Relaxed surfaces of NiTi11O24 (C2/m)

Miller indices refer to the conventional cell with roughly a = 13.5 Å, b = 6.5 Å, c = 8.8 Å, beta = 103.8°. A slab's termination, or an adsorbate's site, needn't be the most stable one. Unless it was free, the lattice is the bulk crystal's, which may come from another functional.

A (101) slab (3 Ni, 72 O and 33 Ti atoms), relaxed in r2SCAN+U:
108
Lattice="6.4733 0 0 0 17.751 0 0 0 23.8383" pbc="T T F"
O 6.47 2.951 7.455
O 6.471 5.929 7.455
O -0.001 8.915 7.473
O 6.471 11.83 7.46
O 0.002 14.759 7.507
O 6.471 17.74 7.528
O 2.038 1.478 8.508
O 4.438 1.483 8.519
Ti 0.005 4.434 8.513
O 2.038 4.448 8.525
O 4.442 4.445 8.542
Ti 0.002 7.412 8.533
O 2.034 7.405 8.524
O 4.442 7.406 8.533
O 2.032 16.252 8.506
O 4.437 16.25 8.5
Ti 0.001 1.491 8.578
Ti 0 10.394 8.586
O 2.045 10.396 8.561
O 4.425 10.395 8.561
O 2.043 13.27 8.557
O 4.423 13.271 8.551
Ti 6.467 13.255 8.573
Ti 6.468 16.26 8.605
Ni 3.235 11.834 8.749
Ti 3.236 2.96 8.818
Ti 3.234 8.899 8.821
Ti 3.228 14.766 8.8
Ti 3.238 17.738 8.787
Ti 3.242 5.928 8.853
O 0.017 2.962 9.976
O 0.006 5.92 9.983
O 0.004 8.865 9.991
O 6.47 11.838 9.991
O 6.462 14.801 10.024
O 6.471 17.74 10.016
O 3.231 11.852 10.562
O 3.234 14.84 10.641
O 3.236 17.738 10.622
O 3.23 2.942 10.66
O 3.235 5.91 10.693
O 3.23 8.841 10.651
Ti 3.218 10.366 11.826
Ti 3.272 13.312 11.849
O 1.287 1.387 11.902
O 5.176 1.389 11.902
Ti 3.181 1.455 11.897
Ti 6.402 2.889 11.912
O 1.315 4.411 11.921
O 5.156 4.402 11.912
Ti 6.413 5.891 11.87
O 1.312 7.385 11.936
O 5.154 7.386 11.928
Ti 6.435 8.878 11.921
O 1.313 10.367 11.906
O 5.154 10.369 11.904
O 1.314 13.346 11.924
O 5.153 13.343 11.92
Ti 0.052 14.859 11.924
Ti 3.279 16.297 11.943
O 1.294 16.359 11.936
O 5.182 16.36 11.937
Ni 6.471 17.749 11.919
Ti 3.165 4.438 11.989
Ti 3.182 7.382 12.013
Ti 0.008 11.862 11.968
O 3.232 11.84 13.146
O 3.235 0.013 13.217
O 3.234 2.911 13.197
O 3.236 8.909 13.188
O 3.237 14.809 13.18
O 3.247 5.897 13.276
O 6.47 0.007 13.822
O 0.012 2.95 13.813
O -0.001 5.913 13.846
O 0 8.887 13.845
O 6.469 11.83 13.856
O 6.46 14.788 13.863
Ti 3.241 2.982 15.039
Ti 3.239 8.852 15.017
Ti 3.231 11.823 14.985
Ti 3.233 14.791 15.021
Ti 3.231 0.011 15.053
Ni 3.233 5.915 15.091
Ti 0 1.49 15.235
O 2.034 1.498 15.34
O 4.438 1.498 15.332
Ti 0.001 4.491 15.262
O 2.045 4.479 15.288
O 4.425 4.477 15.286
O 2.045 7.354 15.277
O 4.423 7.355 15.281
Ti 6.471 7.352 15.253
O 2.031 10.345 15.311
O 4.439 10.346 15.309
Ti 6.472 10.336 15.307
O 2.03 13.305 15.301
O 4.434 13.302 15.309
Ti 6.467 13.316 15.328
O 2.032 16.268 15.323
O 4.432 16.271 15.33
Ti 6.467 16.259 15.259
O 6.472 0.011 16.31
O 6.468 2.99 16.33
O 0 5.919 16.376
O 6.471 8.834 16.364
O 6.471 11.82 16.384
O 6.471 14.799 16.384

A (101) slab (3 Ni, 72 O and 33 Ti atoms, net moment 2 μB), relaxed in r2SCAN+U:
108
Lattice="6.4733 0 0 0 17.751 0 0 0 23.8383" pbc="T T F"
O 6.46 2.995 6.129
O 0.002 14.742 6.143
O 6.46 5.936 6.177
O 6.468 8.892 6.184
O 0.007 11.822 6.171
O 6.468 17.747 6.294
Ti 6.459 1.591 7.209
Ti 0.005 16.15 7.216
O 2.013 1.471 7.277
O 4.439 1.481 7.287
O 2.016 4.45 7.253
O 4.433 4.443 7.271
Ti 6.458 4.494 7.263
O 2.017 7.402 7.263
O 4.44 7.399 7.265
Ti 6.466 7.427 7.259
O 2.029 10.357 7.269
O 4.437 10.355 7.258
Ti 6.469 10.369 7.275
Ti 0.007 13.238 7.287
O 2.036 13.309 7.276
O 4.443 13.301 7.252
O 2.023 16.263 7.283
O 4.453 16.272 7.275
Ni 3.236 11.829 7.375
Ti 3.212 2.971 7.577
Ti 3.227 5.945 7.57
Ti 3.232 8.923 7.562
Ti 3.254 14.732 7.562
Ti 3.232 17.73 7.552
O 6.465 2.949 8.696
O 6.463 5.904 8.721
O 6.467 8.872 8.723
O 6.473 11.841 8.715
O 0.001 14.804 8.708
O 6.47 17.749 8.844
O 3.179 2.973 9.388
O 3.219 5.926 9.399
O 3.235 8.863 9.393
O 3.249 11.831 9.397
O 3.287 14.788 9.394
O 3.233 17.74 9.383
Ti 3.255 1.49 10.647
Ti 6.457 5.892 10.645
Ti 3.238 10.378 10.573
Ti 3.235 13.253 10.593
Ni 6.47 -0.001 10.671
O 1.262 1.431 10.663
O 5.087 1.533 10.663
Ti 0.001 2.905 10.659
O 1.272 4.421 10.671
O 5.147 4.422 10.672
Ti 3.23 4.497 10.748
O 1.288 7.391 10.674
O 5.164 7.395 10.677
Ti 6.47 8.875 10.67
O 1.303 10.355 10.665
O 5.179 10.359 10.668
Ti 0.007 11.858 10.695
O 1.32 13.328 10.669
O 5.195 13.329 10.67
Ti 6.464 14.845 10.681
O 1.38 16.217 10.678
Ti 3.211 16.26 10.693
O 5.204 16.319 10.678
Ti 3.227 7.372 10.768
O 3.18 2.962 11.947
O 3.217 5.919 11.944
O 3.232 8.886 11.948
O 3.248 11.824 11.942
O 3.233 0.01 11.958
O 3.288 14.777 11.953
O 6.47 0.001 12.497
O 6.465 2.946 12.633
O 6.467 5.909 12.626
O 6.472 8.878 12.619
O 0.003 11.846 12.621
O 0.001 14.801 12.645
Ti 3.234 0.02 13.789
Ti 3.213 3.018 13.779
Ti 3.234 8.827 13.779
Ti 3.24 11.805 13.771
Ti 3.254 14.779 13.764
Ni 3.23 5.921 13.966
O 2.013 1.478 14.066
O 4.443 1.487 14.058
Ti 6.461 1.6 14.125
O 2.023 4.449 14.089
O 4.43 4.442 14.066
Ti 6.459 4.513 14.055
O 2.029 7.394 14.083
O 4.437 7.392 14.074
Ti 6.47 7.382 14.066
Ti 0 10.323 14.081
O 4.449 10.348 14.078
O 2.026 10.351 14.076
Ti 0.008 13.256 14.077
O 2.033 13.307 14.07
O 4.45 13.3 14.089
Ti 0.007 16.159 14.132
O 2.027 16.269 14.053
O 4.453 16.279 14.064
O 6.472 0.002 15.048
O 6.464 3.008 15.198
O 6.459 5.928 15.171
O 6.472 8.859 15.158
O 0.007 11.814 15.163
O 0.006 14.755 15.212

A (101) slab with H added as an adsorbate (1 H, 3 Ni, 72 O and 33 Ti atoms, net moment 1 μB), relaxed in r2SCAN+U with the first 36 atoms held:
109
Lattice="6.4733 0 0 0 17.751 0 0 0 23.8383" pbc="T T F"
O 6.46 2.995 6.129
O 0.002 14.742 6.143
O 6.46 5.936 6.177
O 6.468 8.892 6.184
O 0.007 11.822 6.171
O 6.468 17.747 6.294
Ti 6.459 1.591 7.209
Ti 0.005 16.15 7.216
O 2.013 1.471 7.277
O 4.439 1.481 7.287
O 2.016 4.45 7.253
O 4.433 4.443 7.271
Ti 6.458 4.494 7.263
O 2.017 7.402 7.263
O 4.44 7.399 7.265
Ti 6.466 7.427 7.259
O 2.029 10.357 7.269
O 4.437 10.355 7.258
Ti 6.469 10.369 7.275
Ti 0.007 13.238 7.287
O 2.036 13.309 7.276
O 4.443 13.301 7.252
O 2.023 16.263 7.283
O 4.453 16.272 7.275
Ni 3.236 11.829 7.375
Ti 3.212 2.971 7.577
Ti 3.227 5.945 7.57
Ti 3.232 8.923 7.562
Ti 3.254 14.732 7.562
Ti 3.232 17.73 7.552
O 6.465 2.949 8.696
O 6.463 5.904 8.721
O 6.467 8.872 8.723
O 6.473 11.841 8.715
O 0.001 14.804 8.708
O 6.47 17.749 8.844
O 3.176 2.966 9.387
O 3.22 5.92 9.401
O 3.237 8.864 9.399
O 3.252 11.837 9.402
O 3.295 14.793 9.397
O 3.234 17.742 9.382
Ti 0.005 2.924 10.597
Ti 6.46 5.906 10.629
Ti 6.472 8.876 10.639
Ti 3.241 10.378 10.578
Ti 3.236 13.251 10.599
Ti 6.466 14.829 10.611
Ni 6.472 0.001 10.689
O 1.251 1.428 10.674
Ti 3.262 1.492 10.651
O 5.088 1.539 10.673
O 1.271 4.414 10.671
O 5.149 4.415 10.673
O 1.289 7.387 10.68
O 5.167 7.39 10.684
O 1.304 10.361 10.67
O 5.182 10.364 10.676
Ti 0.008 11.845 10.659
O 1.321 13.336 10.669
O 5.2 13.337 10.674
O 1.384 16.212 10.686
Ti 3.21 16.258 10.692
O 5.219 16.325 10.688
Ti 3.233 4.501 10.752
Ti 3.227 7.372 10.771
O 3.249 11.831 11.949
O 3.234 0.01 11.96
O 3.177 2.961 11.955
O 3.22 5.911 11.95
O 3.235 8.886 11.95
O 3.295 14.782 11.962
O 6.472 0.004 12.548
O 6.469 5.903 12.648
O 0.003 8.879 12.641
O 0.011 11.857 12.64
O 6.467 2.95 12.65
O 0.008 14.806 12.659
Ti 3.241 0.02 13.784
Ti 3.218 3.03 13.784
Ti 3.242 8.823 13.784
Ti 3.243 11.797 13.778
Ti 3.261 14.769 13.771
Ti 6.466 1.716 14.046
Ti 6.463 4.582 14.047
Ni 3.234 5.924 13.976
O 2.011 1.472 14.081
O 4.456 1.483 14.066
O 2.028 4.449 14.106
O 4.434 4.441 14.083
Ti 0.003 7.41 14.05
O 2.037 7.395 14.094
O 4.439 7.392 14.086
Ti 0.006 10.295 14.063
O 4.452 10.349 14.086
O 2.034 10.352 14.089
Ti 0.014 13.183 14.064
O 2.04 13.311 14.085
O 4.455 13.303 14.104
Ti 0.013 16.044 14.052
O 2.027 16.275 14.07
O 4.467 16.285 14.073
O 6.469 0.005 15.144
O 6.47 3.008 15.206
O 6.464 5.946 15.187
O 0.003 8.86 15.171
O 0.011 11.799 15.181
O 0.013 14.756 15.215
H 0.106 0.014 16.096

A (101) slab with H added as an adsorbate (1 H, 3 Ni, 72 O and 33 Ti atoms, net moment 1 μB), relaxed in r2SCAN+U with the first 36 atoms held:
109
Lattice="6.4733 0 0 0 17.751 0 0 0 23.8383" pbc="T T F"
O 6.46 2.995 6.129
O 0.002 14.742 6.143
O 6.46 5.936 6.177
O 6.468 8.892 6.184
O 0.007 11.822 6.171
O 6.468 17.747 6.294
Ti 6.459 1.591 7.209
Ti 0.005 16.15 7.216
O 2.013 1.471 7.277
O 4.439 1.481 7.287
O 2.016 4.45 7.253
O 4.433 4.443 7.271
Ti 6.458 4.494 7.263
O 2.017 7.402 7.263
O 4.44 7.399 7.265
Ti 6.466 7.427 7.259
O 2.029 10.357 7.269
O 4.437 10.355 7.258
Ti 6.469 10.369 7.275
Ti 0.007 13.238 7.287
O 2.036 13.309 7.276
O 4.443 13.301 7.252
O 2.023 16.263 7.283
O 4.453 16.272 7.275
Ni 3.236 11.829 7.375
Ti 3.212 2.971 7.577
Ti 3.227 5.945 7.57
Ti 3.232 8.923 7.562
Ti 3.254 14.732 7.562
Ti 3.232 17.73 7.552
O 6.465 2.949 8.696
O 6.463 5.904 8.721
O 6.467 8.872 8.723
O 6.473 11.841 8.715
O 0.001 14.804 8.708
O 6.47 17.749 8.844
O 3.173 2.967 9.389
O 3.218 5.921 9.402
O 3.235 8.862 9.398
O 3.249 11.835 9.402
O 3.291 14.792 9.398
O 3.232 17.741 9.384
Ti 0.005 2.918 10.601
Ti 6.459 5.903 10.631
Ti 6.47 8.874 10.641
Ti 3.239 10.374 10.577
Ti 3.229 13.248 10.599
Ti 6.456 14.831 10.616
Ni 6.467 0 10.688
O 1.248 1.425 10.675
Ti 3.258 1.492 10.651
O 5.083 1.539 10.673
O 1.268 4.413 10.675
O 5.147 4.414 10.677
O 1.286 7.386 10.682
O 5.165 7.39 10.684
O 1.301 10.36 10.672
O 5.18 10.363 10.677
Ti 0.005 11.845 10.663
O 1.318 13.333 10.671
O 5.197 13.337 10.678
O 1.379 16.214 10.689
Ti 3.201 16.256 10.692
O 5.215 16.324 10.69
Ti 3.232 4.501 10.753
Ti 3.226 7.373 10.771
O 3.248 11.827 11.95
O 3.228 0.009 11.964
O 3.171 2.957 11.959
O 3.218 5.913 11.952
O 3.232 8.885 11.953
O 3.286 14.782 11.966
O 6.463 0.001 12.547
O 6.465 5.903 12.65
O 0 8.878 12.643
O 0.008 11.854 12.641
O 6.47 2.944 12.656
O 0.013 14.806 12.665
Ti 3.249 0.019 13.786
Ti 3.213 3.027 13.787
Ti 3.234 8.822 13.785
Ti 3.243 11.795 13.777
Ti 3.259 14.768 13.773
Ti 6.459 4.581 14.049
Ni 3.23 5.923 13.975
O 2.012 1.466 14.106
O 4.457 1.481 14.063
Ti 6.465 1.712 14.06
O 2.024 4.447 14.106
O 4.429 4.437 14.084
O 2.031 7.394 14.096
O 4.434 7.393 14.089
Ti 6.469 7.409 14.052
Ti 0.002 10.293 14.065
O 4.45 10.348 14.089
O 2.03 10.351 14.09
Ti 0.013 13.181 14.067
O 2.039 13.309 14.088
O 4.454 13.302 14.103
Ti 0.013 16.043 14.064
O 2.03 16.278 14.098
O 4.47 16.285 14.066
O 6.445 0 15.176
O 6.469 3.011 15.211
O 6.46 5.944 15.189
O 6.472 8.858 15.174
O 0.009 11.798 15.183
O 0.011 14.749 15.22
H 0.418 -0.001 16.027

A (101) slab with H added as an adsorbate (1 H, 3 Ni, 72 O and 33 Ti atoms, net moment 1 μB), relaxed in r2SCAN+U with the first 36 atoms held:
109
Lattice="6.4733 0 0 0 17.751 0 0 0 23.8383" pbc="T T F"
O 6.46 2.995 6.129
O 0.002 14.742 6.143
O 6.46 5.936 6.177
O 6.468 8.892 6.184
O 0.007 11.822 6.171
O 6.468 17.747 6.294
Ti 6.459 1.591 7.209
Ti 0.005 16.15 7.216
O 2.013 1.471 7.277
O 4.439 1.481 7.287
O 2.016 4.45 7.253
O 4.433 4.443 7.271
Ti 6.458 4.494 7.263
O 2.017 7.402 7.263
O 4.44 7.399 7.265
Ti 6.466 7.427 7.259
O 2.029 10.357 7.269
O 4.437 10.355 7.258
Ti 6.469 10.369 7.275
Ti 0.007 13.238 7.287
O 2.036 13.309 7.276
O 4.443 13.301 7.252
O 2.023 16.263 7.283
O 4.453 16.272 7.275
Ni 3.236 11.829 7.375
Ti 3.212 2.971 7.577
Ti 3.227 5.945 7.57
Ti 3.232 8.923 7.562
Ti 3.254 14.732 7.562
Ti 3.232 17.73 7.552
O 6.465 2.949 8.696
O 6.463 5.904 8.721
O 6.467 8.872 8.723
O 6.473 11.841 8.715
O 0.001 14.804 8.708
O 6.47 17.749 8.844
O 3.223 2.933 9.396
O 3.229 5.914 9.399
O 3.235 8.862 9.398
O 3.237 11.845 9.399
O 3.244 14.827 9.406
O 3.233 17.743 9.383
Ti 6.47 2.936 10.648
Ti 6.472 5.92 10.599
Ti 3.232 10.381 10.571
Ti 3.226 13.26 10.594
Ni 6.47 0.008 10.716
O 1.279 1.397 10.665
O 5.185 1.396 10.666
Ti 3.235 1.467 10.653
O 1.294 4.402 10.661
O 5.166 4.403 10.663
Ti 3.235 4.495 10.746
O 1.294 7.382 10.668
O 5.17 7.381 10.676
Ti 6.472 8.884 10.652
O 1.296 10.363 10.667
O 5.172 10.362 10.669
Ti 6.465 11.849 10.675
O 1.301 13.355 10.664
O 5.172 13.356 10.665
Ti 6.464 14.829 10.653
Ti 3.23 16.276 10.704
O 1.282 16.364 10.676
O 5.185 16.365 10.676
Ti 3.236 7.375 10.767
O 3.23 2.928 11.93
O 3.228 5.905 11.94
O 3.23 8.883 11.947
O 3.235 11.837 11.936
O 3.234 14.817 11.946
O 3.23 0.011 11.963
O 0 0.005 12.567
O 6.462 2.942 12.612
O 0.009 5.905 12.618
O 0.002 8.864 12.632
O 6.471 11.847 12.613
O 6.47 14.82 12.611
Ti 3.23 0.013 13.803
Ti 3.249 3.008 13.773
Ti 3.235 8.827 13.78
Ti 3.236 11.808 13.767
Ti 3.233 14.784 13.779
Ti 0.001 1.395 13.914
Ti 0.003 4.578 13.933
O 4.444 4.44 14.041
Ni 3.233 5.918 13.958
Ti 6.469 16.178 14.045
O 2.026 1.486 14.094
O 4.447 1.48 14.068
O 2.031 4.429 14.076
Ti -0.001 7.422 14.068
O 2.035 7.392 14.095
O 4.437 7.392 14.079
Ti -0.001 10.337 14.053
O 2.026 10.354 14.077
O 4.445 10.353 14.076
O 2.028 13.31 14.071
O 4.441 13.31 14.073
Ti 6.471 13.263 14.061
O 2.029 16.268 14.089
O 4.438 16.271 14.092
O 6.472 0.012 15.06
O 6.47 5.896 15.142
O 6.471 11.823 15.149
O 6.445 2.958 15.177
O 6.472 8.868 15.162
O 6.471 14.776 15.155
H 0.237 2.936 16.099

A (101) slab with H added as an adsorbate (1 H, 3 Ni, 72 O and 33 Ti atoms, net moment 1 μB), relaxed in r2SCAN+U with the first 36 atoms held:
109
Lattice="6.4733 0 0 0 17.751 0 0 0 23.8383" pbc="T T F"
O 6.46 2.995 6.129
O 0.002 14.742 6.143
O 6.46 5.936 6.177
O 6.468 8.892 6.184
O 0.007 11.822 6.171
O 6.468 17.747 6.294
Ti 6.459 1.591 7.209
Ti 0.005 16.15 7.216
O 2.013 1.471 7.277
O 4.439 1.481 7.287
O 2.016 4.45 7.253
O 4.433 4.443 7.271
Ti 6.458 4.494 7.263
O 2.017 7.402 7.263
O 4.44 7.399 7.265
Ti 6.466 7.427 7.259
O 2.029 10.357 7.269
O 4.437 10.355 7.258
Ti 6.469 10.369 7.275
Ti 0.007 13.238 7.287
O 2.036 13.309 7.276
O 4.443 13.301 7.252
O 2.023 16.263 7.283
O 4.453 16.272 7.275
Ni 3.236 11.829 7.375
Ti 3.212 2.971 7.577
Ti 3.227 5.945 7.57
Ti 3.232 8.923 7.562
Ti 3.254 14.732 7.562
Ti 3.232 17.73 7.552
O 6.465 2.949 8.696
O 6.463 5.904 8.721
O 6.467 8.872 8.723
O 6.473 11.841 8.715
O 0.001 14.804 8.708
O 6.47 17.749 8.844
O 3.181 2.967 9.388
O 3.221 5.924 9.399
O 3.239 8.863 9.397
O 3.254 11.833 9.403
O 3.291 14.792 9.399
O 3.237 17.748 9.386
Ti 0.009 2.915 10.589
Ti 6.461 5.909 10.619
Ti 0 8.887 10.605
Ti 3.243 10.378 10.578
Ti 3.233 13.252 10.597
Ni 6.471 0.01 10.686
O 1.259 1.442 10.676
Ti 3.263 1.49 10.655
O 5.095 1.55 10.678
O 1.272 4.42 10.676
O 5.154 4.421 10.677
O 1.29 7.386 10.682
O 5.171 7.391 10.684
O 1.304 10.352 10.67
O 5.185 10.355 10.679
Ti 0.009 11.859 10.674
O 1.322 13.329 10.676
O 5.2 13.332 10.684
Ti 6.458 14.846 10.66
O 1.381 16.225 10.686
Ti 3.207 16.259 10.695
O 5.212 16.33 10.69
Ti 3.236 4.499 10.75
Ti 3.23 7.378 10.769
O 3.223 5.916 11.946
O 3.237 0.014 11.963
O 3.182 2.963 11.954
O 3.235 8.887 11.956
O 3.25 11.824 11.95
O 3.292 14.782 11.96
O 0.005 0.021 12.523
O 0.006 8.86 12.649
O 0.016 11.834 12.647
O 6.468 2.977 12.683
O 6.468 5.901 12.675
O 0.011 14.804 12.666
Ti 3.243 0.017 13.793
Ti 3.223 3.018 13.784
Ti 3.251 8.835 13.785
Ti 3.247 11.809 13.777
Ti 3.264 14.778 13.77
Ti 6.468 4.424 13.902
Ni 3.24 5.926 13.956
Ti 0.012 7.489 13.953
O 2.022 1.477 14.083
O 4.456 1.485 14.071
O 2.027 4.449 14.095
O 4.44 4.435 14.079
O 2.035 7.403 14.097
O 4.448 7.399 14.08
Ti 0.01 10.366 14.097
O 2.039 10.355 14.103
O 4.46 10.356 14.092
Ti 0.017 13.265 14.053
O 2.044 13.313 14.085
O 4.458 13.305 14.097
Ti 0.016 16.148 14.138
O 2.036 16.275 14.068
O 4.463 16.285 14.073
Ti 6.47 1.577 14.185
O 0.004 17.747 15.093
O 0.018 3.03 15.214
O 6.454 5.925 15.229
O 0.003 8.845 15.163
O 0.012 11.828 15.181
O 0.011 14.755 15.221
H 0.096 5.905 16.18

A (101) slab with H added as an adsorbate (1 H, 3 Ni, 72 O and 33 Ti atoms, net moment 1 μB), relaxed in r2SCAN+U with the first 36 atoms held:
109
Lattice="6.4733 0 0 0 17.751 0 0 0 23.8383" pbc="T T F"
O 6.46 2.995 6.129
O 0.002 14.742 6.143
O 6.46 5.936 6.177
O 6.468 8.892 6.184
O 0.007 11.822 6.171
O 6.468 17.747 6.294
Ti 6.459 1.591 7.209
Ti 0.005 16.15 7.216
O 2.013 1.471 7.277
O 4.439 1.481 7.287
O 2.016 4.45 7.253
O 4.433 4.443 7.271
Ti 6.458 4.494 7.263
O 2.017 7.402 7.263
O 4.44 7.399 7.265
Ti 6.466 7.427 7.259
O 2.029 10.357 7.269
O 4.437 10.355 7.258
Ti 6.469 10.369 7.275
Ti 0.007 13.238 7.287
O 2.036 13.309 7.276
O 4.443 13.301 7.252
O 2.023 16.263 7.283
O 4.453 16.272 7.275
Ni 3.236 11.829 7.375
Ti 3.212 2.971 7.577
Ti 3.227 5.945 7.57
Ti 3.232 8.923 7.562
Ti 3.254 14.732 7.562
Ti 3.232 17.73 7.552
O 6.465 2.949 8.696
O 6.463 5.904 8.721
O 6.467 8.872 8.723
O 6.473 11.841 8.715
O 0.001 14.804 8.708
O 6.47 17.749 8.844
O 3.178 2.969 9.388
O 3.219 5.924 9.399
O 3.236 8.863 9.397
O 3.252 11.832 9.403
O 3.29 14.791 9.398
O 3.236 17.747 9.385
Ti 0.011 2.915 10.59
Ti 6.461 5.908 10.62
Ti 6.471 8.886 10.608
Ti 3.241 10.379 10.578
Ti 3.233 13.253 10.599
Ni 6.47 0.007 10.685
O 1.256 1.443 10.676
Ti 3.262 1.489 10.657
O 5.091 1.551 10.68
O 1.268 4.42 10.674
O 5.15 4.422 10.677
Ti 3.236 4.5 10.748
O 1.286 7.386 10.678
O 5.167 7.391 10.684
O 1.301 10.351 10.671
O 5.182 10.353 10.679
Ti 0.008 11.858 10.675
O 1.32 13.326 10.677
O 5.198 13.33 10.684
Ti 6.457 14.843 10.662
O 1.38 16.221 10.685
Ti 3.206 16.258 10.695
O 5.21 16.326 10.691
Ti 3.227 7.376 10.769
O 3.214 5.916 11.945
O 3.234 0.014 11.963
O 3.173 2.965 11.954
O 3.228 8.884 11.956
O 3.249 11.823 11.95
O 3.288 14.782 11.96
O -0.001 0.016 12.521
O 0.01 8.856 12.646
O 0.01 11.832 12.647
O 0.001 2.977 12.681
O 6.465 5.899 12.672
O 0.011 14.799 12.667
Ti 3.241 0.019 13.794
Ti 3.21 3.021 13.784
Ti 3.239 8.829 13.786
Ti 3.247 11.806 13.777
Ti 3.258 14.778 13.771
Ti 6.456 4.427 13.898
Ni 3.238 5.925 13.955
Ti 0 7.491 13.956
O 2.015 1.478 14.082
O 4.448 1.492 14.073
O 4.437 4.44 14.062
O 2.024 4.453 14.113
O 2.034 7.393 14.112
O 4.446 7.395 14.074
O 4.454 10.347 14.095
Ti 0.007 10.37 14.098
O 2.034 10.353 14.099
Ti 0.015 13.268 14.054
O 2.041 13.309 14.084
O 4.455 13.304 14.097
Ti 0.013 16.15 14.141
O 2.034 16.276 14.07
O 4.46 16.286 14.071
Ti 6.465 1.581 14.187
O 0 17.749 15.094
O 6.471 3.03 15.213
O 6.441 5.922 15.238
O 0.007 8.844 15.162
O 0.011 11.826 15.182
O 0.01 14.755 15.222
H 0.309 5.893 16.132

A (101) slab with H added as an adsorbate (1 H, 3 Ni, 72 O and 33 Ti atoms, net moment 1 μB), relaxed in r2SCAN+U with the first 36 atoms held:
109
Lattice="6.4733 0 0 0 17.751 0 0 0 23.8383" pbc="T T F"
O 6.46 2.995 6.129
O 0.002 14.742 6.143
O 6.46 5.936 6.177
O 6.468 8.892 6.184
O 0.007 11.822 6.171
O 6.468 17.747 6.294
Ti 6.459 1.591 7.209
Ti 0.005 16.15 7.216
O 2.013 1.471 7.277
O 4.439 1.481 7.287
O 2.016 4.45 7.253
O 4.433 4.443 7.271
Ti 6.458 4.494 7.263
O 2.017 7.402 7.263
O 4.44 7.399 7.265
Ti 6.466 7.427 7.259
O 2.029 10.357 7.269
O 4.437 10.355 7.258
Ti 6.469 10.369 7.275
Ti 0.007 13.238 7.287
O 2.036 13.309 7.276
O 4.443 13.301 7.252
O 2.023 16.263 7.283
O 4.453 16.272 7.275
Ni 3.236 11.829 7.375
Ti 3.212 2.971 7.577
Ti 3.227 5.945 7.57
Ti 3.232 8.923 7.562
Ti 3.254 14.732 7.562
Ti 3.232 17.73 7.552
O 6.465 2.949 8.696
O 6.463 5.904 8.721
O 6.467 8.872 8.723
O 6.473 11.841 8.715
O 0.001 14.804 8.708
O 6.47 17.749 8.844
O 3.164 2.975 9.389
O 3.209 5.924 9.4
O 3.228 8.864 9.394
O 3.239 11.835 9.399
O 3.269 14.789 9.396
O 3.207 17.742 9.388
Ti 3.235 1.496 10.645
O 5.07 1.532 10.636
Ti 6.45 5.889 10.646
Ti 3.232 10.38 10.573
Ti 3.223 13.255 10.598
O 5.198 16.322 10.637
Ni 6.471 17.746 10.636
O 1.255 1.425 10.691
Ti 6.458 2.899 10.669
O 1.262 4.416 10.683
O 5.138 4.422 10.667
O 1.28 7.39 10.677
O 5.155 7.393 10.674
Ti 6.462 8.874 10.671
O 1.294 10.356 10.668
O 5.17 10.36 10.665
Ti -0.001 11.857 10.694
O 1.311 13.333 10.681
O 5.186 13.33 10.666
Ti 6.446 14.845 10.69
O 1.373 16.221 10.708
Ti 3.192 16.259 10.693
Ti 3.219 4.498 10.751
Ti 3.219 7.372 10.768
O 3.209 5.919 11.946
O 3.223 8.887 11.948
O 3.237 11.825 11.944
O 3.28 0.008 11.989
O 3.187 2.958 11.953
O 3.295 14.784 11.96
O 6.273 0.003 12.526
H 5.305 17.735 12.459
O 6.418 2.939 12.641
O 6.451 5.907 12.627
O 6.454 8.878 12.618
O 6.46 11.848 12.62
O 6.431 14.81 12.652
Ti 3.127 0.02 13.828
Ti 3.222 3.018 13.786
Ti 3.215 8.828 13.779
Ti 3.213 11.805 13.773
Ti 3.256 14.778 13.773
Ni 3.208 5.922 13.968
O 1.979 16.259 14.042
O 1.963 1.49 14.05
O 4.39 1.478 14.115
Ti 6.419 1.59 14.148
O 2.004 4.441 14.089
O 4.411 4.448 14.073
Ti 6.454 4.506 14.057
O 2.007 7.394 14.08
O 4.416 7.392 14.078
Ti 6.448 7.379 14.068
O 2.004 10.349 14.075
O 4.427 10.348 14.081
Ti 6.45 10.323 14.081
O 2.013 13.312 14.07
O 4.428 13.295 14.095
Ti 6.469 13.259 14.076
O 4.403 16.285 14.121
Ti 6.441 16.168 14.157
O 6.465 0.003 15.085
O 6.432 3.009 15.208
O 6.444 5.925 15.171
O 6.451 8.858 15.157
O 6.461 11.816 15.161
O 6.449 14.752 15.221
